Relaxed point defects in BN (P63/mmc)

Each is one defect in a periodic cell, named by the atoms that it adds and removes. Nearby atoms may have rearranged, and its site needn't be the most stable one. Unless it was free, the lattice is the bulk crystal's, which may come from another functional.

Fe in place of one B atom (B47FeN48, atomic moments summing to 4.6 μB), loosely relaxed in r2SCAN+rVV10:
96
Lattice="3.7509 -6.4968 6.5259 -7.5018 0 6.5259 -5.0012 -8.6623 0" pbc="T T T"
N -3.749 -3.621 1.506
B -2.501 -2.926 1.514
N -2.524 -1.499 1.504
B -3.717 -9.458 1.647
B -2.454 -7.27 1.648
N -2.5 -5.813 1.638
B -3.746 -5.053 1.631
B -1.253 -5.092 1.595
N -1.249 -3.649 1.565
B -0.001 -2.924 1.594
N -0.001 -1.485 1.638
B -1.283 -0.785 1.631
N -6.394 -8.054 1.804
N -3.612 -8.061 1.796
N -5.008 -5.655 1.799
Fe -5 -7.259 2.696
B -3.748 -12.236 4.9
N -4.999 -11.513 4.915
N -2.499 -11.512 4.895
B -7.506 -10.07 4.918
B -5 -10.075 4.948
B -2.495 -10.073 4.911
N -8.751 -9.345 4.898
N -1.249 -9.346 4.879
B -8.759 -7.902 4.918
B -1.242 -7.904 4.893
N -5.001 -7.181 4.876
N -2.496 -7.178 4.938
N 0.002 -7.18 4.868
B -7.509 -5.731 4.937
B -2.494 -5.733 4.924
B 0.004 -5.737 4.883
N -6.253 -5.012 4.945
N -3.747 -5.012 4.938
N -1.248 -5.014 4.896
N 1.252 -5.015 4.883
B -6.253 -3.564 4.904
B -3.75 -3.565 4.906
B -1.248 -3.571 4.903
N -5 -2.849 4.889
N -2.499 -2.849 4.902
B -5.002 -1.404 4.884
N -6.251 -9.349 4.963
N -3.749 -9.349 4.957
B -6.275 -7.915 4.972
B -3.726 -7.915 4.967
N -7.504 -7.177 4.957
B -5.001 -5.709 4.952
B -0.015 -7.257 8.049
N -6.258 -12.308 8.117
B -7.503 -11.592 8.116
B -5.006 -11.587 8.134
N -9.975 -10.178 8.083
N -7.492 -10.151 8.109
N -5.007 -10.141 8.119
N -2.524 -10.106 8.066
B -8.738 -9.432 8.095
B -6.25 -9.422 8.117
B -3.767 -9.404 8.095
B -1.258 -9.411 8.052
N -8.71 -7.987 8.085
N -6.24 -7.978 8.111
N -3.761 -7.965 8.099
N -1.265 -7.972 8.053
B -7.482 -7.254 8.107
B -2.509 -7.252 8.09
B -5.002 -7.248 8.124
N -7.501 -5.812 8.122
N -5.01 -5.809 8.122
N -2.517 -5.813 8.102
N -0.046 -5.814 8.061
B -6.258 -5.088 8.126
B -3.759 -5.095 8.12
B -1.276 -5.087 8.091
N -6.253 -3.651 8.121
N -3.747 -3.659 8.113
B -4.994 -2.945 8.105
B -3.801 -13.763 8.174
N -3.761 -12.305 8.178
B -2.519 -11.542 8.175
B -7.504 -14.398 11.414
N -8.751 -13.677 11.4
N -6.252 -13.677 11.423
B -8.751 -12.236 11.412
B -6.254 -12.234 11.417
N -7.501 -11.511 11.399
N -5.002 -11.51 11.427
B -7.5 -10.069 11.394
B -5.002 -10.065 11.405
N -6.251 -9.345 11.383
N -3.75 -9.344 11.408
B -6.249 -7.902 11.389
B -3.75 -7.899 11.401
N -4.999 -7.18 11.392
N -2.499 -7.18 11.404
B -4.998 -5.736 11.408

Fe in place of one B atom (B47FeN48, charge +2, atomic moments summing to 2.6 μB), loosely relaxed in r2SCAN+rVV10:
96
Lattice="3.7509 -6.4968 6.5259 -7.5018 0 6.5259 -5.0012 -8.6623 0" pbc="T T T"
N -6.338 -8.014 1.495
N -3.656 -8.017 1.503
B -3.73 -9.463 1.648
B -2.441 -7.223 1.628
N -2.489 -5.792 1.635
B -3.708 -5.042 1.615
B -1.229 -5.068 1.667
N -3.748 -3.619 1.679
N -1.245 -3.63 1.683
B -2.49 -2.913 1.695
B 0.009 -2.925 1.679
N -2.509 -1.471 1.703
N 0.007 -1.473 1.662
B -1.254 -0.795 1.656
B -3.761 -12.247 4.878
N -5.003 -11.529 4.889
N -2.503 -11.529 4.876
B -7.5 -10.088 4.894
B -5.003 -10.084 4.883
B -2.507 -10.077 4.867
N -8.753 -9.364 4.886
N -6.252 -9.364 4.879
N -3.753 -9.362 4.865
N -1.254 -9.363 4.869
B -8.743 -7.924 4.875
B -6.25 -7.92 4.877
B -3.756 -7.917 4.874
B -1.257 -7.918 4.877
N -7.502 -7.198 4.865
N -5.003 -7.196 4.872
N -2.504 -7.197 4.871
N -0.004 -7.197 4.879
B -7.503 -5.755 4.872
B -5.005 -5.755 4.879
B -2.506 -5.754 4.887
B -0.013 -5.757 4.881
N -6.256 -5.032 4.872
N -3.754 -5.033 4.881
N -1.254 -5.033 4.889
N 1.247 -5.032 4.885
B -6.254 -3.591 4.881
B -3.751 -3.591 4.893
B -1.254 -3.59 4.897
N -5.003 -2.869 4.884
N -2.501 -2.868 4.898
B -4.994 -1.432 4.884
Fe -1.244 -13.758 7.219
N -1.248 -12.189 7.965
B -3.801 -13.716 8.147
N -3.758 -12.286 8.144
B -2.541 -11.534 8.126
N -6.253 -12.291 8.181
B -7.501 -11.57 8.181
B -5.018 -11.558 8.17
N -9.982 -10.142 8.206
N -7.494 -10.128 8.181
N -5.002 -10.123 8.17
N -2.506 -10.111 8.183
B -8.732 -9.411 8.189
B -6.249 -9.398 8.171
B -3.764 -9.39 8.176
B -1.252 -9.394 8.196
N -8.729 -7.965 8.192
N -6.243 -7.958 8.175
N -3.751 -7.956 8.178
N -1.252 -7.959 8.203
B -7.479 -7.233 8.183
B -4.997 -7.233 8.172
B -2.505 -7.235 8.186
B -0.01 -7.241 8.21
N -7.496 -5.794 8.186
N -5.002 -5.792 8.181
N -2.503 -5.796 8.192
N -0.015 -5.798 8.201
B -6.246 -5.074 8.182
B -3.752 -5.078 8.177
B -1.266 -5.067 8.189
N -6.247 -3.631 8.194
N -3.744 -3.636 8.194
B -4.991 -2.927 8.196
B -7.474 -14.435 11.417
N -6.252 -13.695 11.406
B -8.756 -12.22 11.415
B -6.248 -12.247 11.392
N -7.505 -11.529 11.396
N -5.005 -11.529 11.395
B -7.507 -10.078 11.39
B -5.007 -10.085 11.397
N -6.257 -9.363 11.395
N -3.755 -9.364 11.404
B -6.263 -7.924 11.397
B -3.755 -7.93 11.399
N -5.005 -7.199 11.406
N -2.502 -7.201 11.414
B -5.034 -5.771 11.416
N -8.754 -13.696 11.606

Co in place of one B atom (B47CoN48), loosely relaxed in r2SCAN+rVV10:
96
Lattice="3.7509 -6.4968 6.5259 -7.5018 0 6.5259 -5.0012 -8.6623 0" pbc="T T T"
N -3.762 -3.633 1.542
B -2.513 -2.924 1.529
N -2.524 -1.488 1.493
B -3.747 -9.437 1.645
B -1.262 -5.087 1.619
N -1.261 -3.645 1.578
B -0.01 -2.924 1.595
N -0.01 -1.486 1.617
B -1.272 -0.771 1.574
N -6.349 -8.022 1.669
B -2.491 -7.256 1.68
N -2.507 -5.807 1.678
B -3.759 -5.074 1.673
N -3.672 -8.032 1.814
N -5.017 -5.705 1.839
Co -5.065 -7.297 2.644
B -3.739 -12.238 4.892
N -4.991 -11.515 4.901
N -2.49 -11.515 4.892
B -7.496 -10.071 4.895
B -4.989 -10.077 4.93
B -2.487 -10.075 4.907
N -8.742 -9.348 4.881
N -6.24 -9.348 4.932
N -3.74 -9.35 4.945
N -1.24 -9.349 4.882
B -8.748 -7.906 4.901
B -1.235 -7.907 4.892
N -7.492 -7.181 4.936
N -4.987 -7.179 4.935
N -2.486 -7.181 4.935
N 0.011 -7.184 4.866
B -7.496 -5.734 4.931
B -2.486 -5.736 4.922
B 0.012 -5.74 4.877
N -6.242 -5.015 4.947
N -3.738 -5.014 4.941
N -1.239 -5.016 4.89
N 1.26 -5.018 4.876
B -6.243 -3.568 4.903
B -3.741 -3.569 4.901
B -1.24 -3.573 4.891
N -4.991 -2.851 4.886
N -2.49 -2.85 4.886
B -4.994 -1.406 4.877
B -6.258 -7.912 4.973
B -3.721 -7.913 4.969
B -4.99 -5.718 4.968
B -0.018 -7.254 8.042
N -0.035 -5.812 8.049
B -3.787 -13.75 8.124
N -6.264 -12.306 8.117
B -7.51 -11.585 8.117
B -5.013 -11.582 8.14
N -9.996 -10.156 8.087
N -7.507 -10.143 8.114
N -5.012 -10.137 8.132
N -2.52 -10.118 8.092
B -8.754 -9.421 8.105
B -6.26 -9.42 8.127
B -3.767 -9.408 8.111
B -1.263 -9.413 8.075
N -8.742 -7.979 8.108
N -6.257 -7.976 8.123
N -3.766 -7.966 8.113
N -1.268 -7.971 8.061
B -7.503 -7.251 8.124
B -5.013 -7.248 8.133
B -2.513 -7.25 8.097
N -7.511 -5.809 8.139
N -5.013 -5.806 8.132
N -2.52 -5.809 8.106
B -6.264 -5.087 8.136
B -3.763 -5.086 8.125
B -1.272 -5.086 8.09
N -6.26 -3.647 8.128
N -3.758 -3.646 8.115
B -5.008 -2.93 8.108
N -3.769 -12.3 8.176
B -2.519 -11.561 8.195
B -7.495 -14.401 11.409
N -8.742 -13.681 11.397
N -6.242 -13.68 11.415
B -8.742 -12.24 11.412
B -6.244 -12.237 11.415
N -7.492 -11.515 11.404
N -4.992 -11.514 11.424
B -7.491 -10.073 11.399
B -4.992 -10.07 11.405
N -6.241 -9.349 11.387
N -3.741 -9.349 11.405
B -6.24 -7.906 11.387
B -3.742 -7.904 11.396
N -4.991 -7.183 11.388
N -2.491 -7.183 11.399
B -4.99 -5.739 11.403

Co in place of one B atom (B47CoN48, charge +2), loosely relaxed in r2SCAN+rVV10:
96
Lattice="3.7509 -6.4968 6.5259 -7.5018 0 6.5259 -5.0012 -8.6623 0" pbc="T T T"
B -1.233 -5.054 1.61
N -3.746 -3.602 1.572
N -1.243 -3.615 1.59
B -2.49 -2.895 1.567
B 0.01 -2.906 1.609
N -2.506 -1.454 1.568
B -1.253 -0.767 1.644
B -3.732 -9.433 1.673
B -2.452 -7.211 1.671
N -2.49 -5.777 1.656
B -3.715 -5.031 1.653
N 0.005 -1.454 1.655
N -6.332 -7.991 1.775
N -3.656 -7.996 1.82
N -4.999 -5.68 1.79
Co -5.006 -7.223 2.597
N -5.006 -7.215 4.585
B -6.298 -7.958 4.821
B -3.716 -7.959 4.822
B -5.008 -5.724 4.817
B -3.755 -12.269 4.912
N -5.009 -11.545 4.9
N -2.506 -11.546 4.927
B -7.518 -10.106 4.893
B -5.008 -10.111 4.883
B -2.497 -10.109 4.901
N -8.76 -9.379 4.897
N -6.258 -9.38 4.867
N -3.757 -9.381 4.872
N -1.255 -9.38 4.891
B -8.771 -7.939 4.9
B -1.244 -7.94 4.886
N -7.509 -7.213 4.866
N -2.505 -7.213 4.864
N -0.005 -7.214 4.89
B -7.518 -5.765 4.876
B -2.498 -5.765 4.875
B -0.004 -5.772 4.897
N -6.259 -5.047 4.861
N -3.756 -5.048 4.864
N -1.257 -5.047 4.889
N 1.242 -5.047 4.918
B -6.262 -3.592 4.888
B -3.759 -3.595 4.891
B -1.259 -3.604 4.896
N -5.008 -2.882 4.891
N -2.509 -2.882 4.897
B -5.014 -1.436 4.901
N -6.25 -12.274 8.131
B -7.501 -11.556 8.131
B -5.011 -11.546 8.139
N -9.985 -10.122 8.13
N -7.493 -10.112 8.127
N -4.998 -10.107 8.12
N -2.501 -10.093 8.107
B -8.737 -9.396 8.13
B -6.247 -9.384 8.122
B -3.755 -9.376 8.11
B -1.248 -9.379 8.102
N -8.731 -7.951 8.124
N -6.243 -7.944 8.108
N -3.749 -7.939 8.104
N -1.25 -7.941 8.097
B -7.483 -7.22 8.122
B -4.996 -7.218 8.126
B -2.502 -7.217 8.111
B -0.004 -7.226 8.1
N -7.494 -5.778 8.13
N -4.996 -5.778 8.129
N -2.5 -5.779 8.12
N -0.012 -5.783 8.109
B -6.241 -5.059 8.136
B -3.747 -5.058 8.132
B -1.26 -5.053 8.119
N -6.245 -3.616 8.136
N -3.745 -3.617 8.13
B -4.991 -2.906 8.131
B -3.79 -13.704 8.175
N -3.754 -12.269 8.181
B -2.527 -11.521 8.181
N -6.259 -13.711 11.45
B -6.261 -12.268 11.435
N -7.507 -11.546 11.444
N -5.007 -11.545 11.419
B -7.504 -10.104 11.421
B -5.009 -10.098 11.416
N -6.257 -9.38 11.414
N -3.758 -9.378 11.422
B -6.255 -7.936 11.418
B -3.76 -7.933 11.43
N -5.008 -7.212 11.436
N -2.509 -7.213 11.443
B -7.511 -14.433 11.458
N -8.76 -13.711 11.481
B -8.757 -12.268 11.46
B -5.01 -5.77 11.453

Co in place of one B atom (B47CoN48, charge -2, atomic moments summing to 1.8 μB), loosely relaxed in r2SCAN+rVV10:
96
Lattice="3.7509 -6.4968 6.5259 -7.5018 0 6.5259 -5.0012 -8.6623 0" pbc="T T T"
N -3.753 -3.604 1.473
B -2.512 -2.891 1.482
N -2.518 -1.461 1.468
B -1.268 -5.066 1.606
N -1.257 -3.618 1.558
B -0.009 -2.882 1.599
B -3.734 -9.378 1.684
B -2.507 -7.252 1.694
N -2.502 -5.78 1.699
B -3.784 -5.047 1.72
N -0.005 -1.457 1.685
B -1.28 -0.714 1.705
N -3.662 -8.004 1.865
N -6.366 -8.018 1.981
N -5.003 -5.646 2.009
Co -4.966 -7.253 3.075
N -1.25 -9.374 4.85
B -3.747 -12.264 4.909
N -4.997 -11.546 4.914
N -2.498 -11.544 4.895
B -7.495 -10.096 4.873
B -5.001 -10.102 4.917
B -2.503 -10.099 4.887
N -8.75 -9.374 4.854
N -6.251 -9.386 4.918
N -3.749 -9.389 4.916
B -8.752 -7.926 4.886
B -6.253 -7.929 4.864
B -3.745 -7.934 4.864
B -1.25 -7.927 4.861
N -7.514 -7.203 4.919
N -2.486 -7.201 4.897
N 0.005 -7.207 4.855
B -7.507 -5.763 4.916
B -5.003 -5.762 4.872
B -2.494 -5.761 4.897
B 0.006 -5.764 4.886
N -6.263 -5.035 4.924
N -3.74 -5.038 4.912
N -1.241 -5.041 4.893
N 1.256 -5.044 4.895
B -6.253 -3.602 4.88
B -3.747 -3.605 4.87
B -1.247 -3.6 4.892
N -4.999 -2.878 4.855
N -2.497 -2.879 4.87
B -4.997 -1.435 4.858
N -4.999 -7.207 5.07
B -1.257 -9.392 8.014
N -1.264 -7.945 8
B -2.506 -7.226 8.043
B -0.008 -7.226 8.011
N -0.029 -5.784 8.048
N -6.254 -12.283 8.111
B -7.498 -11.563 8.089
N -9.988 -10.137 8.051
N -7.496 -10.121 8.082
N -5.004 -10.116 8.116
N -2.517 -10.092 8.051
B -8.75 -9.396 8.063
B -6.248 -9.396 8.093
B -3.754 -9.387 8.071
N -8.728 -7.954 8.063
N -6.246 -7.951 8.095
N -3.758 -7.941 8.072
B -7.498 -7.231 8.083
B -5.003 -7.225 8.089
N -7.502 -5.785 8.113
N -5.009 -5.782 8.103
N -2.515 -5.784 8.065
B -6.26 -5.057 8.103
B -3.758 -5.064 8.084
B -1.259 -5.066 8.068
N -6.254 -3.619 8.105
N -3.749 -3.625 8.081
B -4.999 -2.9 8.074
B -4.988 -11.568 8.163
B -3.754 -13.754 8.281
N -3.757 -12.279 8.284
B -2.479 -11.541 8.29
B -7.503 -14.427 11.42
N -8.751 -13.706 11.412
N -6.255 -13.703 11.412
B -8.751 -12.264 11.425
B -6.255 -12.261 11.422
N -7.503 -11.538 11.404
N -5.007 -11.535 11.431
B -7.505 -10.095 11.391
B -5.003 -10.095 11.406
N -6.252 -9.372 11.379
N -3.753 -9.372 11.399
B -6.249 -7.929 11.39
B -3.748 -7.93 11.401
N -4.998 -7.209 11.397
N -2.498 -7.208 11.393
B -4.997 -5.766 11.424

Co in place of one B atom (B47CoN48, charge -4, atomic moments summing to 1.5 μB), loosely relaxed in r2SCAN+rVV10:
96
Lattice="3.7509 -6.4968 6.5259 -7.5018 0 6.5259 -5.0012 -8.6623 0" pbc="T T T"
N -3.752 -3.387 1.577
N -1.257 -3.401 1.608
B -2.51 -2.668 1.583
B -0.007 -2.66 1.598
N -2.509 -1.237 1.565
N 0.007 -1.237 1.594
B -1.253 -0.464 1.556
B -3.723 -9.165 1.726
B -1.278 -4.85 1.681
B -2.519 -7.046 1.832
N -2.511 -5.57 1.806
B -3.796 -4.842 1.806
N -5.028 -5.449 2.022
N -3.652 -7.82 2.06
Co -5.288 -7.16 2.99
B -6.225 -8.148 4.588
B -4.991 -5.995 4.746
N -8.748 -9.593 4.839
N -6.247 -9.614 4.824
N -7.513 -7.417 4.848
B -3.744 -12.484 4.884
N -4.991 -11.762 4.893
N -2.494 -11.758 4.879
B -7.484 -10.316 4.857
B -5.005 -10.318 4.868
B -2.5 -10.316 4.883
N -3.744 -9.596 4.881
N -1.245 -9.592 4.872
B -1.248 -8.151 4.889
B -8.74 -8.141 4.864
B -3.746 -8.146 4.877
N -2.486 -7.424 4.935
N 0.007 -7.425 4.867
B -7.503 -5.987 4.912
B -2.495 -5.98 4.921
B 0.008 -5.988 4.884
N -1.237 -5.259 4.917
N 1.257 -5.259 4.857
N -6.264 -5.249 4.928
N -3.729 -5.25 4.916
B -6.251 -3.828 4.897
B -3.74 -3.827 4.897
B -1.243 -3.822 4.904
N -4.997 -3.094 4.877
N -2.492 -3.097 4.905
B -4.991 -1.654 4.856
N -4.984 -7.431 4.96
N -2.55 -14.239 7.899
B -3.732 -13.519 8.03
N -6.253 -12.06 8.116
N -3.758 -12.051 8.134
B -7.495 -11.334 8.116
B -4.988 -11.338 8.119
N -9.977 -9.922 8.077
N -7.491 -9.897 8.111
N -5.003 -9.889 8.117
N -2.513 -9.866 8.058
B -8.744 -9.173 8.109
B -6.247 -9.165 8.115
B -3.754 -9.161 8.08
B -1.251 -9.166 8.082
N -8.733 -7.734 8.134
N -6.248 -7.725 8.122
N -3.758 -7.719 8.107
N -1.258 -7.723 8.084
B -7.504 -7.005 8.13
B -5.006 -6.998 8.119
B -2.503 -7.001 8.104
B 0.001 -7 8.075
N -5.01 -5.56 8.144
N -2.509 -5.564 8.133
N -0.023 -5.562 8.061
B -6.264 -4.837 8.148
B -3.756 -4.842 8.133
B -1.254 -4.837 8.107
N -6.253 -3.4 8.137
N -3.744 -3.408 8.119
B -4.995 -2.683 8.101
B -2.479 -11.322 8.231
N -7.509 -5.561 8.167
B -7.499 -14.648 11.398
N -8.746 -13.926 11.373
N -6.254 -13.924 11.423
B -8.75 -12.488 11.414
B -6.254 -12.484 11.439
N -7.503 -11.76 11.418
B -7.502 -10.321 11.404
B -5.003 -10.316 11.426
N -6.252 -9.591 11.395
N -3.753 -9.589 11.413
B -6.248 -8.152 11.386
B -3.748 -8.149 11.394
N -4.997 -7.425 11.382
N -2.498 -7.428 11.377
B -4.995 -5.982 11.41
N -5.009 -11.753 11.463

Co in place of one B atom (B47CoN48, charge -3, atomic moments summing to 1.1 μB), loosely relaxed in r2SCAN+rVV10:
96
Lattice="3.7509 -6.4968 6.5259 -7.5018 0 6.5259 -5.0012 -8.6623 0" pbc="T T T"
B -2.506 -2.873 1.495
N -2.51 -1.442 1.509
B -1.264 -5.056 1.595
N -1.254 -3.606 1.569
B -0.008 -2.865 1.63
B -3.732 -9.354 1.726
B -2.51 -7.242 1.672
N -2.498 -5.766 1.66
B -3.787 -5.041 1.659
N -0.001 -1.444 1.743
B -1.274 -0.692 1.795
N -3.664 -7.981 1.855
N -5.002 -5.661 1.888
N -6.37 -8.006 2.114
Co -4.906 -7.156 3.178
N -1.258 -9.386 4.847
B -6.231 -7.93 4.816
B -3.789 -7.947 4.762
B -5.022 -5.801 4.779
B -3.754 -12.28 4.924
N -5.002 -11.566 4.93
N -2.504 -11.563 4.907
B -7.492 -10.106 4.872
B -5.002 -10.117 4.918
B -2.518 -10.113 4.896
N -8.754 -9.383 4.852
N -6.252 -9.403 4.904
N -3.753 -9.417 4.922
B -8.747 -7.933 4.878
B -1.266 -7.934 4.854
N -7.519 -7.208 4.902
N -2.492 -7.216 4.87
N 0 -7.219 4.86
B -7.512 -5.769 4.917
B -2.506 -5.78 4.886
B -0.002 -5.778 4.895
N -1.246 -5.057 4.903
N 1.251 -5.061 4.908
N -6.28 -5.036 4.938
N -3.741 -5.045 4.895
B -6.261 -3.618 4.901
B -3.75 -3.623 4.875
B -1.252 -3.616 4.905
N -5.005 -2.886 4.866
N -2.498 -2.891 4.881
B -4.998 -1.448 4.865
N -5.006 -7.221 5.147
N -2.515 -10.081 8.042
N 0.005 -10.083 7.979
B -1.254 -9.38 8.003
N -8.726 -7.947 8.049
N -1.259 -7.932 8.002
B -2.503 -7.216 8.033
B -0.002 -7.212 8.034
N -6.251 -12.274 8.118
B -7.494 -11.552 8.092
N -9.988 -10.127 8.088
N -7.492 -10.111 8.084
N -5.001 -10.104 8.108
B -8.749 -9.388 8.071
B -6.244 -9.384 8.084
B -3.75 -9.375 8.059
N -6.243 -7.938 8.087
N -3.755 -7.929 8.066
B -7.498 -7.221 8.069
B -5 -7.213 8.067
N -7.497 -5.774 8.105
N -5.008 -5.771 8.095
N -2.51 -5.773 8.061
N -0.02 -5.771 8.073
B -3.756 -5.056 8.075
B -1.252 -5.057 8.075
B -6.258 -5.042 8.097
N -6.251 -3.602 8.122
N -3.743 -3.617 8.086
B -4.993 -2.889 8.095
B -4.983 -11.558 8.163
B -3.742 -13.745 8.341
N -3.758 -12.269 8.287
B -2.473 -11.538 8.252
B -7.503 -14.439 11.428
N -8.754 -13.719 11.418
N -6.259 -13.712 11.411
B -8.76 -12.277 11.434
B -6.263 -12.27 11.425
N -7.513 -11.549 11.405
N -5.02 -11.541 11.439
B -7.518 -10.104 11.392
B -5.011 -10.102 11.42
N -6.262 -9.382 11.386
N -3.762 -9.378 11.419
B -6.257 -7.939 11.398
B -3.754 -7.94 11.415
N -5.004 -7.219 11.41
N -2.503 -7.22 11.403
B -5.001 -5.777 11.433

Co in place of one B atom (B47CoN48, charge -1, atomic moments summing to 2.7 μB), loosely relaxed in r2SCAN+rVV10:
96
Lattice="3.7509 -6.4968 6.5259 -7.5018 0 6.5259 -5.0012 -8.6623 0" pbc="T T T"
N -3.765 -3.622 1.472
B -2.519 -2.923 1.49
N -2.537 -1.495 1.488
B -1.276 -5.093 1.597
N -1.266 -3.647 1.556
B -0.02 -2.915 1.608
B -3.732 -9.438 1.721
B -2.483 -7.279 1.708
N -2.516 -5.812 1.68
B -3.776 -5.059 1.679
N -0.017 -1.483 1.707
B -1.3 -0.768 1.714
N -3.616 -8.063 1.938
N -5.022 -5.645 1.916
N -6.421 -8.062 1.969
Co -5.009 -7.243 2.865
B -3.732 -12.237 4.911
N -4.983 -11.516 4.92
N -2.484 -11.512 4.898
B -7.486 -10.07 4.89
B -4.985 -10.075 4.934
B -2.484 -10.071 4.897
N -6.235 -9.354 4.942
N -3.735 -9.353 4.937
N -8.735 -9.345 4.871
N -1.235 -9.345 4.858
B -8.74 -7.901 4.897
B -6.252 -7.911 4.927
B -3.721 -7.911 4.919
B -1.232 -7.902 4.868
N -7.493 -7.175 4.933
N -2.479 -7.177 4.904
N 0.018 -7.181 4.859
B -7.493 -5.733 4.918
B -4.987 -5.718 4.919
B -2.479 -5.734 4.895
B 0.019 -5.737 4.885
N -6.242 -5.01 4.921
N -3.73 -5.012 4.905
N -1.23 -5.014 4.889
N 1.268 -5.017 4.896
B -6.237 -3.568 4.879
B -3.734 -3.57 4.872
B -1.232 -3.572 4.894
N -2.483 -2.851 4.878
N -4.984 -2.849 4.859
B -4.985 -1.404 4.864
N -4.986 -7.179 4.966
N -2.538 -10.109 8.046
B -1.273 -9.414 8.018
N -1.279 -7.972 8.01
B -0.026 -7.255 8.027
N -6.271 -12.31 8.108
B -7.515 -11.592 8.092
B -5.012 -11.593 8.148
N -9.992 -10.177 8.07
N -7.506 -10.152 8.082
N -5.02 -10.144 8.109
B -8.756 -9.431 8.073
B -6.263 -9.424 8.093
B -3.778 -9.408 8.072
N -8.726 -7.989 8.064
N -6.255 -7.979 8.088
N -3.775 -7.966 8.074
B -7.501 -7.257 8.081
B -2.523 -7.253 8.054
B -5.017 -7.249 8.096
N -7.518 -5.813 8.107
N -5.028 -5.808 8.103
N -2.534 -5.813 8.072
N -0.058 -5.813 8.054
B -6.277 -5.085 8.109
B -3.776 -5.095 8.093
B -1.286 -5.091 8.073
N -3.761 -3.659 8.086
N -6.269 -3.647 8.114
B -5.009 -2.94 8.086
N -3.776 -12.307 8.247
B -2.518 -11.55 8.235
B -3.802 -13.775 8.256
B -7.487 -14.399 11.418
N -8.734 -13.677 11.415
N -6.237 -13.675 11.414
B -8.738 -12.236 11.423
B -6.239 -12.232 11.416
N -7.488 -11.512 11.398
N -4.989 -11.508 11.423
B -7.489 -10.069 11.387
B -4.988 -10.065 11.4
N -6.238 -9.345 11.378
N -3.736 -9.344 11.399
B -6.234 -7.901 11.39
B -3.735 -7.9 11.402
N -4.984 -7.179 11.399
N -2.484 -7.181 11.397
B -4.982 -5.736 11.425

Co in place of one B atom (B47CoN48, charge +1, atomic moments summing to 0.9 μB), loosely relaxed in r2SCAN+rVV10:
96
Lattice="3.7509 -6.4968 6.5259 -7.5018 0 6.5259 -5.0012 -8.6623 0" pbc="T T T"
N -2.525 -1.489 1.542
B -1.252 -5.089 1.618
N -3.765 -3.635 1.571
N -1.263 -3.649 1.59
B -2.51 -2.929 1.559
B -0.01 -2.939 1.606
N -0.014 -1.493 1.644
B -1.27 -0.794 1.625
B -3.754 -9.46 1.668
B -2.479 -7.245 1.685
N -2.506 -5.807 1.675
B -3.741 -5.069 1.678
N -6.361 -8.03 1.754
N -3.667 -8.037 1.835
N -5.02 -5.696 1.843
Co -5.039 -7.273 2.63
N -4.99 -7.181 4.729
B -3.737 -12.237 4.9
N -4.989 -11.513 4.905
N -2.489 -11.513 4.906
B -7.498 -10.072 4.902
B -4.99 -10.078 4.913
B -2.483 -10.075 4.907
N -8.741 -9.346 4.893
N -6.24 -9.347 4.907
N -3.74 -9.348 4.914
N -1.239 -9.347 4.891
B -8.751 -7.905 4.903
B -6.27 -7.918 4.901
B -3.711 -7.918 4.895
B -1.231 -7.906 4.895
N -7.492 -7.179 4.907
N -2.487 -7.18 4.905
N 0.012 -7.181 4.883
B -7.499 -5.73 4.908
B -4.991 -5.704 4.887
B -2.483 -5.733 4.904
B 0.014 -5.738 4.889
N -6.242 -5.014 4.906
N -3.739 -5.014 4.906
N -1.238 -5.015 4.894
N 1.262 -5.016 4.894
B -6.243 -3.563 4.899
B -3.74 -3.564 4.902
B -1.239 -3.572 4.899
N -4.99 -2.85 4.892
N -2.489 -2.849 4.899
B -4.993 -1.405 4.889
N -6.27 -12.307 8.127
B -7.517 -11.587 8.125
B -5.029 -11.578 8.146
N -10.004 -10.157 8.116
N -7.514 -10.145 8.122
N -5.019 -10.138 8.129
N -2.521 -10.123 8.113
B -8.758 -9.427 8.124
B -6.268 -9.42 8.125
B -3.774 -9.411 8.113
B -1.265 -9.411 8.099
N -8.751 -7.983 8.124
N -6.263 -7.978 8.111
N -3.767 -7.972 8.099
N -1.269 -7.973 8.082
B -7.505 -7.254 8.123
B -5.016 -7.254 8.12
B -2.518 -7.252 8.1
B -0.022 -7.257 8.079
N -7.51 -5.813 8.131
N -5.015 -5.814 8.114
N -2.521 -5.812 8.106
N -0.034 -5.815 8.089
B -6.261 -5.093 8.128
B -3.767 -5.09 8.119
B -1.279 -5.085 8.107
N -6.263 -3.652 8.129
N -3.762 -3.65 8.118
B -5.01 -2.938 8.12
B -3.805 -13.739 8.168
N -3.777 -12.301 8.192
B -2.544 -11.557 8.206
B -7.494 -14.4 11.421
N -8.74 -13.678 11.421
N -6.241 -13.678 11.428
B -8.74 -12.237 11.424
B -6.244 -12.234 11.422
N -7.491 -11.512 11.419
N -4.991 -11.511 11.424
B -7.489 -10.07 11.409
B -4.991 -10.066 11.412
N -6.24 -9.347 11.402
N -3.74 -9.345 11.416
B -6.238 -7.903 11.403
B -3.74 -7.9 11.41
N -4.99 -7.181 11.409
N -2.489 -7.181 11.416
B -4.988 -5.737 11.417
